Relaxed point defects in CsNdS2 (R-3m)

Each is one defect in a periodic cell, named by the atoms that it adds and removes. Nearby atoms may have rearranged, and its site needn't be the most stable one. Unless it was free, the lattice is the bulk crystal's, which may come from another functional.

Nd in place of one Cs atom (Cs11Nd13S24, charge +2), relaxed in r2SCAN+rVV10:
48
Lattice="-8.4163 2.4296 -8.0516 -2.1041 -8.5035 -8.0516 -10.5204 1.2148 8.0516" pbc="T T T"
Nd -10.512 -3.654 -12.241
S -10.518 -6.073 -10.722
S -12.621 -2.524 -10.658
S -6.412 -6.036 -10.636
S -8.434 -2.538 -10.636
Cs -12.589 -4.924 -8.054
Cs -8.479 -4.895 -8.078
Cs -10.619 -1.429 -8.062
Cs -6.23 -1.36 -8.05
Cs -16.602 -4.878 -8.038
Cs -4.293 -4.714 -8.048
S -4.032 -7.401 -5.97
S -19.104 -3.742 -5.973
S -8.424 0.193 -5.956
S -6.302 -3.638 -5.526
S -12.698 -0.042 -5.522
S -8.516 -7.3 -5.443
S -14.65 -3.696 -5.438
S -10.582 -3.726 -5.442
Nd -10.483 1.236 -4.191
Nd -6.316 1.226 -4.188
Nd -6.35 -6.075 -4.074
Nd -8.437 -2.457 -4.078
Nd -16.798 -2.408 -4.07
Nd -4.262 -2.465 -3.989
Nd -12.604 -2.385 -3.985
Nd -14.685 1.212 -3.983
Nd -14.729 -6.088 -3.875
Nd -10.554 -6.095 -3.869
S -6.389 -1.167 -2.609
S -10.461 -1.138 -2.611
S -12.529 2.444 -2.611
S -8.348 -4.819 -2.541
S -14.745 -1.226 -2.534
S -12.62 -5.081 -2.071
S -1.92 -1.11 -2.058
S -17.017 2.539 -2.077
Cs -6.316 -3.648 -0.005
Cs -10.42 -3.437 0.012
Cs -12.567 0.033 0.033
Cs -4.444 0.02 -0.009
Cs -8.454 0.062 -0.003
S -12.61 -2.317 2.583
S -8.42 -2.337 2.608
S -14.623 1.168 2.587
S -10.523 1.213 2.667
Nd -10.53 -1.211 4.175
Nd -10.519 1.217 7.995
